Relaxed structures from a DFT study of Cl on O's site in amorphous In-Ga-Zn oxide (In:Ga:Zn = 1:3:6)

They can include metastable forms and reference structures, such as a clean host or a free molecule. Learned potentials proposed many of the starting structures, and made any amorphous part.

A periodic cell (ClGa21In7O83Zn42, charge +1), relaxed in r2SCAN:
154
Lattice="12.533 0 0 0 12.533 0 0 0 12.533" pbc="T T T"
Zn 12.231 8.709 0.046
Ga 5.607 9.849 0.144
Zn 10.802 2.622 0.159
Ga 12.415 5.537 0.183
Zn 9.841 10.384 0.293
Zn 8.132 0.664 0.415
O 1.664 5.142 0.366
Zn 2.631 11.117 0.522
In 8.211 4.471 0.578
O 6.159 4.947 0.73
O 3.776 7.569 0.891
O 11.702 10.469 0.863
O 8.373 9.388 0.99
O 11.445 4.254 1.09
O 12.062 7.104 1.224
O 11.321 1.106 1.264
O 8.335 2.513 1.319
Zn 4.734 0.834 1.5
Zn 2.658 6.176 1.581
O 1.835 9.681 1.58
O 6.673 0.277 1.715
O 3.054 12.471 1.845
O 5.143 10.067 1.897
Zn 5.188 4.095 2.073
O 8.806 5.752 2.144
Zn 10.498 6.505 2.103
Zn 0.229 10.394 2.466
O 5.022 2.353 2.712
Zn 8.039 8.874 2.73
In 3.431 8.996 2.68
Zn 7.172 1.895 2.762
Zn 12.091 4.005 2.934
O 4.02 5.358 2.924
Zn 6.079 11.425 2.913
Ga 11.433 0.839 3.044
Zn 0.296 7.352 3.099
O 2.1 6.97 3.329
O 0.294 12.179 3.257
Ga 2.126 12.372 3.41
O 9.663 7.874 3.511
O 9.787 0.226 3.634
O 11.649 5.843 3.658
O 1.327 3.965 3.792
Zn 5.287 6.611 3.81
O 7.071 7.552 3.847
O 11.288 2.483 3.912
Ga 8.468 6.296 3.921
O 12.429 9.115 3.896
O 7.536 10.436 3.866
Cl 6.755 4.646 4.016
Ga 2.524 5.277 4.133
O 5.054 0.086 4.296
Ga 4.23 1.788 4.303
O 4.481 8.333 4.301
O 2.597 10.777 4.316
O 2.454 1.349 4.397
Ga 9.014 11.394 4.49
O 7.546 1.838 4.644
Zn 9.479 2.064 4.625
Ga 10.772 8.751 4.676
Zn 1.029 2.589 5.118
Zn 1.244 9.758 5.318
Ga 11.237 5.833 5.448
In 6.375 8.987 5.359
O 10.111 10.252 5.447
O 9.35 5.565 5.455
Zn 6.506 0.021 5.582
O 4.644 2.966 5.638
Zn 3.863 11.455 5.633
O 3.195 5.483 5.805
Zn 6.551 2.894 5.981
Zn 3.611 7.427 5.998
O 11.359 7.591 5.973
O 8.337 12.048 6.079
O 5.574 10.76 6.173
O 12.526 1.284 6.293
O 5.573 7.218 6.297
O 11.973 4.572 6.462
O 2.173 8.513 6.481
O 9.474 2.712 6.598
Ga 3.667 3.919 6.925
O 7.795 9.302 6.925
O 0.257 10.51 6.91
O 3.464 0.2 7.038
O 1.933 3.227 6.955
O 7.117 4.473 7.002
Ga 8.954 4.489 6.98
Zn 11.413 2.735 7.061
O 6.438 1.211 7.244
Ga 9.236 10.656 7.273
Ga 12.19 12.24 7.273
Zn 1.957 1.333 7.428
Ga 6.088 5.947 7.444
Zn 11.726 8.805 7.372
In 8.543 0.915 7.65
O 10.427 12.166 7.8
Zn 0.777 4.567 7.917
Zn 6.452 10.578 7.907
Ga 4.772 0.96 8.066
O 4.562 5.158 8.13
Zn 1.73 9.25 8.116
O 10.07 9.281 8.292
O 4.18 2.627 8.474
Zn 8.37 8.268 8.451
O 0.734 0.442 8.694
O 9.426 5.114 8.685
O 7.995 11.516 8.661
O 11.961 3.388 8.841
O 7.037 6.763 8.87
O 5.208 9.642 8.971
O 0.05 8.381 9.051
O 1.606 5.801 9.157
O 9.28 1.699 9.355
Zn 3.465 6.075 9.483
O 2.358 10.339 9.468
O 4.785 12.414 9.632
Zn 5.113 3.739 9.692
Ga 7.983 5.445 9.816
Zn 0.249 2.021 9.894
Ga 4.073 10.661 9.916
Zn 10.349 0.199 10.047
O 7.023 3.883 9.965
Zn 10.77 4.35 10.016
Zn 5.985 8.276 10.042
Zn 11.046 9.472 9.982
Zn 0.994 11.523 9.974
Ga 0.495 6.935 10.105
O 7.905 9.031 10.184
O 11.652 11.253 10.44
Ga 8.211 2.571 10.519
O 4.211 7.464 10.531
Zn 8.011 10.985 10.551
O 1.818 2.583 10.805
O 4.168 4.806 11.018
O 11.854 5.734 10.956
Ga 5.689 0.314 11.214
O 11.471 1.445 11.18
O 7.17 1.338 11.319
O 9.471 3.588 11.47
Zn 2.43 4.176 11.465
O 8.24 6.03 11.538
O 1.12 7.903 11.548
Zn 2.632 1.171 11.653
O 10.441 8.735 11.656
O 6.397 11.196 11.682
Zn 2.922 8.408 11.775
O 3.906 10.177 11.777
O 9.261 11.96 11.832
O 1.513 12.151 11.821
In 8.446 8.032 11.947
O 6.257 8.182 12.149
O 4.416 1.156 12.175
In 5.104 6.376 12.218
In 12.002 12.315 12.366

A periodic cell (ClGa21In7O83Zn42, charge +1), relaxed in HSE06:
154
Lattice="12.533 0 0 0 12.533 0 0 0 12.533" pbc="T T T"
Zn 12.203 8.688 0.039
Ga 5.591 9.849 0.125
Zn 10.795 2.623 0.17
Ga 12.432 5.532 0.185
Zn 9.842 10.372 0.281
Zn 8.113 0.667 0.406
O 1.677 5.148 0.378
Zn 2.639 11.114 0.537
In 8.193 4.478 0.572
O 6.149 4.953 0.712
O 3.778 7.555 0.882
O 11.704 10.461 0.858
O 8.396 9.348 0.986
O 11.47 4.25 1.091
O 12.065 7.091 1.224
O 11.274 1.078 1.259
O 8.316 2.528 1.303
Zn 4.738 0.865 1.492
Zn 2.675 6.166 1.605
O 1.868 9.681 1.608
O 6.666 0.28 1.713
O 3.062 12.489 1.84
O 5.14 10.066 1.877
Zn 5.197 4.13 2.094
O 8.807 5.741 2.138
Zn 10.512 6.466 2.114
Zn 0.242 10.391 2.46
O 5.029 2.373 2.71
Zn 8.049 8.864 2.732
In 3.465 8.964 2.656
Zn 7.169 1.9 2.756
Zn 12.102 3.993 2.943
Zn 6.08 11.42 2.901
Ga 11.429 0.828 3.035
O 4.032 5.369 2.965
Zn 0.297 7.354 3.1
O 0.308 12.192 3.215
O 2.095 6.957 3.336
Ga 2.135 12.383 3.403
O 9.676 7.858 3.507
O 9.804 0.209 3.657
O 11.66 5.835 3.668
O 1.338 3.962 3.798
O 11.295 2.466 3.901
Ga 8.479 6.297 3.914
Zn 5.302 6.585 3.938
O 7.088 7.551 3.867
O 12.424 9.117 3.893
O 7.541 10.434 3.854
Cl 6.784 4.636 4.005
Ga 2.524 5.275 4.143
O 5.065 0.098 4.291
Ga 4.244 1.797 4.296
O 4.482 8.346 4.297
O 2.583 10.814 4.337
O 2.472 1.359 4.382
Ga 9.011 11.384 4.496
O 7.555 1.837 4.638
Zn 9.492 2.046 4.638
Ga 10.774 8.743 4.669
Zn 1.053 2.581 5.122
In 6.377 8.987 5.35
Zn 1.243 9.778 5.32
O 10.092 10.228 5.444
O 9.353 5.563 5.454
Ga 11.235 5.833 5.45
Zn 6.51 0.026 5.582
O 4.652 2.974 5.634
Zn 3.87 11.474 5.63
O 3.189 5.487 5.812
Zn 6.559 2.886 5.98
Zn 3.585 7.437 5.99
O 11.362 7.589 5.965
O 8.338 12.042 6.079
O 5.576 7.169 6.229
O 5.579 10.753 6.154
O 0.004 1.284 6.307
O 11.962 4.581 6.475
O 2.178 8.545 6.49
O 9.477 2.707 6.609
Ga 3.674 3.915 6.925
O 7.781 9.294 6.916
O 0.24 10.517 6.915
O 3.474 0.217 7.04
O 1.943 3.229 6.963
O 7.126 4.475 6.987
Ga 8.959 4.484 6.976
Zn 11.42 2.739 7.073
O 6.448 1.206 7.248
Ga 9.229 10.654 7.27
Ga 12.182 12.245 7.286
Zn 1.952 1.328 7.434
Ga 6.09 5.939 7.425
Zn 11.708 8.803 7.369
In 8.545 0.899 7.654
O 10.418 12.164 7.787
Zn 0.779 4.57 7.918
Zn 6.446 10.571 7.892
Ga 4.779 0.97 8.065
O 4.567 5.163 8.121
Zn 1.699 9.275 8.121
O 10.058 9.283 8.286
Zn 8.363 8.269 8.444
O 4.196 2.634 8.47
O 0.723 0.451 8.703
O 9.419 5.118 8.681
O 7.992 11.506 8.651
O 7.031 6.756 8.848
O 11.968 3.394 8.855
O 0.038 8.381 9.046
O 5.205 9.653 8.974
O 1.604 5.827 9.142
O 9.26 1.686 9.357
Zn 3.465 6.066 9.481
O 2.359 10.377 9.452
O 4.792 12.419 9.625
Zn 5.118 3.749 9.694
Ga 7.976 5.447 9.806
Zn 0.248 2.031 9.917
Ga 4.068 10.673 9.909
O 7.029 3.884 9.955
Zn 10.769 4.37 10.014
Zn 5.974 8.278 10.034
Zn 11.045 9.48 9.972
Zn 0.99 11.541 9.993
Zn 10.332 0.203 10.081
Ga 0.495 6.943 10.102
O 7.894 9.02 10.179
Ga 8.209 2.575 10.518
O 4.212 7.455 10.532
Zn 7.984 10.977 10.543
O 11.647 11.257 10.452
O 1.803 2.579 10.861
O 4.17 4.814 11.017
O 11.871 5.736 10.961
Ga 5.681 0.323 11.209
O 11.467 1.439 11.196
O 7.161 1.344 11.308
O 9.46 3.595 11.469
Zn 2.452 4.164 11.496
O 8.231 6.037 11.525
O 1.114 7.919 11.535
O 10.428 8.726 11.636
Zn 2.611 1.166 11.709
O 6.376 11.202 11.675
Zn 2.921 8.397 11.771
O 3.896 10.176 11.765
O 9.239 11.943 11.825
O 1.497 12.145 11.849
In 8.437 8.03 11.932
O 6.25 8.187 12.139
O 4.413 1.165 12.166
In 5.107 6.384 12.212
In 11.995 12.31 12.375

A periodic cell (ClGa21In7O83Zn42, charge -1), relaxed in r2SCAN:
154
Lattice="12.533 0 0 0 12.533 0 0 0 12.533" pbc="T T T"
Zn 12.207 8.647 0.176
Zn 10.562 2.499 0.328
O 1.317 5 0.259
Ga 12.078 5.504 0.279
Ga 5.839 9.792 0.269
Zn 9.826 10.337 0.341
Zn 8.152 0.57 0.361
Zn 2.725 11.2 0.449
In 8.319 4.476 0.571
O 6.194 4.607 0.615
O 3.813 7.236 0.897
O 8.136 9.563 0.905
O 11.709 10.486 0.887
O 8.562 2.42 1.236
O 11.032 4.285 1.186
O 11.531 1.136 1.329
O 11.891 7.062 1.311
Zn 2.355 6.074 1.386
Zn 4.749 0.844 1.537
O 8.555 6.459 1.488
O 1.897 9.771 1.552
O 6.707 0.324 1.684
O 5.243 10.138 1.966
O 3.152 12.359 1.98
Zn 5.165 4.049 2.062
Zn 10.187 6.812 2.436
Zn 0.241 10.416 2.479
Zn 7.301 1.923 2.713
O 3.698 5.033 2.686
Zn 4.713 6.809 2.738
O 5.136 2.317 2.772
Ga 7.052 6.535 2.773
Zn 8.311 9.178 2.75
In 3.43 9.515 2.865
Zn 6.191 11.517 2.958
Ga 11.455 0.879 3.113
Zn 11.805 4.1 3.052
Zn 0.173 7.348 3.148
O 10.179 8.69 3.052
O 1.936 6.79 3.183
O 0.314 12.2 3.354
Ga 2.127 12.453 3.485
O 9.808 0.212 3.595
Cl 7.814 4.438 3.592
O 11.37 5.941 3.762
O 11.119 2.513 3.93
O 1.06 3.878 3.865
O 7.64 7.819 3.95
O 7.616 10.612 3.931
Ga 2.333 5.152 3.978
O 0.173 9.188 3.969
O 4.427 8.245 4.098
Ga 4.306 1.773 4.347
O 5.082 0.067 4.376
O 2.508 1.432 4.422
O 2.649 10.862 4.418
O 7.498 1.717 4.649
Ga 9.141 11.427 4.581
Zn 9.4 2.086 4.663
Ga 10.963 8.927 4.659
Zn 1.031 2.537 5.271
In 6.505 8.852 5.332
Zn 1.318 9.784 5.459
O 4.682 3.013 5.649
O 3.074 5.517 5.613
Ga 11.133 5.934 5.628
O 10.246 10.328 5.575
Zn 6.6 12.463 5.598
Zn 3.635 7.424 5.767
Zn 3.952 11.46 5.752
O 11.536 7.729 5.932
Zn 6.593 2.841 5.969
O 9.388 5.822 6.006
O 5.652 10.64 6.146
O 8.432 12.046 6.168
O 12.347 1.318 6.259
O 5.509 7.287 6.343
O 12.101 4.641 6.469
O 2.316 8.543 6.543
O 9.41 2.706 6.648
Ga 3.588 4.092 6.684
O 7.044 4.445 6.918
Zn 11.368 2.841 7.023
O 7.881 9.262 6.968
O 0.337 10.561 7.027
O 3.528 0.173 7.127
O 1.993 3.239 7.053
Ga 8.894 4.497 7.068
O 6.495 1.174 7.268
Ga 12.26 12.322 7.319
Ga 6.038 5.922 7.352
Zn 11.774 8.846 7.442
Ga 9.301 10.628 7.367
In 8.601 0.897 7.708
Zn 6.495 10.438 7.908
O 10.503 12.151 7.944
Zn 2.317 1.537 8.001
Zn 0.759 4.556 8.008
O 4.492 5.056 8.039
Ga 4.915 0.794 8.141
Zn 1.814 9.184 8.202
O 10.125 9.244 8.394
Zn 8.415 8.173 8.472
O 0.812 0.502 8.733
O 8.021 11.435 8.707
O 4.074 2.266 8.792
O 9.313 4.99 8.821
O 6.962 6.702 8.8
O 11.892 3.405 8.863
O 5.268 9.522 9.01
O 0.121 8.308 9.109
O 9.247 1.641 9.444
O 1.6 5.646 9.43
Zn 3.52 6.035 9.455
O 2.422 10.296 9.554
O 4.912 12.225 9.669
Zn 4.974 3.588 9.751
O 6.892 3.754 9.848
Ga 7.804 5.357 9.78
Zn 0.081 1.996 9.937
Ga 4.158 10.511 10.014
Zn 1.059 11.522 9.976
Zn 10.334 0.101 10.097
Zn 10.696 4.347 10.059
Zn 6.048 8.168 10.101
Zn 11.074 9.419 10.096
Ga 0.485 6.913 10.262
O 7.968 8.848 10.264
Ga 8.135 2.556 10.523
O 11.745 11.194 10.498
O 1.772 2.61 10.589
O 4.242 7.381 10.554
Zn 8.039 10.808 10.564
O 4.056 4.723 11.008
O 11.688 5.798 11.003
Zn 2.136 4.339 11.204
Ga 5.714 0.22 11.255
O 11.378 1.402 11.255
O 7.103 1.354 11.386
O 9.403 3.585 11.444
Zn 2.691 1.307 11.463
O 7.902 5.96 11.472
O 1.161 7.89 11.679
O 6.475 11.14 11.714
O 10.412 8.685 11.77
O 9.284 11.893 11.798
O 1.587 12.248 11.803
Zn 3.02 8.329 11.901
O 4.013 10.082 11.876
In 8.435 7.867 12.141
O 4.346 0.932 12.203
In 5.203 6.174 12.172
O 6.239 8.078 12.222
In 12.08 12.314 12.398

A periodic cell (ClGa21In7O83Zn42, charge -1), relaxed in HSE06:
154
Lattice="12.533 0 0 0 12.533 0 0 0 12.533" pbc="T T T"
O 1.327 5.014 0.24
Zn 12.178 8.637 0.17
Ga 5.79 9.777 0.245
Zn 10.565 2.516 0.331
Ga 12.092 5.504 0.27
Zn 9.831 10.333 0.323
Zn 8.142 0.589 0.359
In 8.28 4.484 0.53
Zn 2.717 11.203 0.458
O 6.175 4.64 0.591
O 3.776 7.24 0.869
O 8.17 9.526 0.907
O 11.71 10.484 0.89
O 8.543 2.466 1.236
O 11.09 4.268 1.181
O 11.474 1.102 1.32
O 11.888 7.053 1.304
Zn 2.356 6.052 1.402
Zn 4.746 0.869 1.535
O 8.552 6.411 1.507
O 1.916 9.787 1.585
O 6.708 0.343 1.684
O 5.25 10.142 1.953
O 3.176 12.342 2.002
Zn 5.238 4.102 2.134
Zn 10.191 6.774 2.439
Zn 0.247 10.418 2.485
Zn 7.291 1.939 2.717
O 3.717 5.053 2.691
Ga 7.02 6.586 2.717
Zn 4.669 6.868 2.717
O 5.118 2.331 2.766
Zn 8.332 9.176 2.76
In 3.452 9.595 2.889
Zn 6.222 11.515 2.936
Zn 11.845 4.086 3.047
Ga 11.46 0.879 3.105
Zn 0.173 7.351 3.141
O 10.179 8.642 3.073
O 1.92 6.761 3.186
O 0.332 12.219 3.323
Ga 2.134 12.465 3.488
O 9.84 0.208 3.643
Cl 7.547 4.448 3.62
O 11.398 5.924 3.755
O 11.133 2.507 3.918
O 1.096 3.858 3.869
O 7.604 7.827 3.94
O 7.645 10.628 3.914
Ga 2.351 5.143 3.979
O 0.159 9.187 3.978
O 4.397 8.277 4.098
Ga 4.321 1.774 4.343
O 5.102 0.072 4.371
O 2.528 1.427 4.43
O 2.645 10.886 4.44
O 7.52 1.723 4.648
Ga 9.154 11.419 4.598
Zn 9.43 2.061 4.687
Ga 10.957 8.905 4.669
Zn 1.052 2.53 5.284
In 6.504 8.837 5.343
Zn 1.315 9.784 5.463
O 3.083 5.513 5.613
Ga 11.145 5.903 5.61
O 10.239 10.304 5.583
Zn 6.615 12.469 5.594
O 4.687 3.003 5.654
Zn 3.627 7.429 5.766
Zn 3.974 11.477 5.753
O 9.398 5.723 5.919
O 11.508 7.701 5.938
Zn 6.6 2.845 5.965
O 5.668 10.63 6.128
O 8.44 12.037 6.176
O 12.358 1.312 6.271
O 5.509 7.277 6.338
O 12.11 4.631 6.473
O 2.315 8.551 6.551
O 9.417 2.684 6.665
Ga 3.598 4.093 6.677
O 7.05 4.442 6.935
Zn 11.376 2.835 7.037
O 7.88 9.252 6.966
O 0.326 10.558 7.03
O 3.554 0.173 7.142
O 2.014 3.238 7.065
Ga 8.897 4.478 7.06
O 6.507 1.168 7.27
Ga 12.261 12.321 7.33
Ga 6.043 5.92 7.351
Zn 11.757 8.831 7.436
Ga 9.299 10.624 7.372
In 8.602 0.88 7.712
Zn 6.496 10.43 7.897
O 10.503 12.147 7.946
Zn 2.337 1.531 8.006
Zn 0.766 4.546 8.011
O 4.498 5.055 8.03
Ga 4.933 0.8 8.152
Zn 1.789 9.205 8.202
O 10.119 9.243 8.394
Zn 8.409 8.185 8.486
O 0.817 0.504 8.735
O 8.024 11.425 8.704
O 4.093 2.255 8.82
O 9.318 5.009 8.796
O 6.961 6.697 8.801
O 11.895 3.407 8.873
O 5.271 9.531 9.014
O 0.116 8.303 9.096
O 9.225 1.627 9.443
O 1.599 5.659 9.425
Zn 3.52 6.032 9.444
O 2.425 10.324 9.541
O 4.934 12.221 9.672
Zn 4.989 3.598 9.752
Ga 7.821 5.364 9.773
Zn 0.087 2 9.945
O 6.907 3.771 9.866
Ga 4.156 10.52 10.001
Zn 1.057 11.536 9.993
Zn 10.327 0.104 10.108
Zn 10.689 4.365 10.051
Zn 6.036 8.161 10.096
Zn 11.085 9.421 10.085
Ga 0.48 6.916 10.255
O 7.953 8.851 10.269
Ga 8.133 2.552 10.523
O 4.231 7.383 10.546
O 11.745 11.195 10.509
O 1.771 2.609 10.611
Zn 8.015 10.809 10.568
O 4.056 4.736 10.993
O 11.696 5.801 10.999
Zn 2.141 4.344 11.191
Ga 5.708 0.216 11.265
O 11.382 1.394 11.256
O 7.091 1.357 11.381
O 9.398 3.581 11.437
Zn 2.673 1.306 11.496
O 7.989 5.973 11.453
O 1.138 7.914 11.656
O 10.404 8.685 11.748
O 6.46 11.136 11.731
O 9.268 11.892 11.798
O 1.568 12.252 11.829
Zn 2.997 8.329 11.883
O 3.998 10.085 11.862
In 8.43 7.875 12.131
O 4.338 0.921 12.204
In 5.155 6.186 12.18
O 6.228 8.069 12.214
In 12.063 12.308 12.398
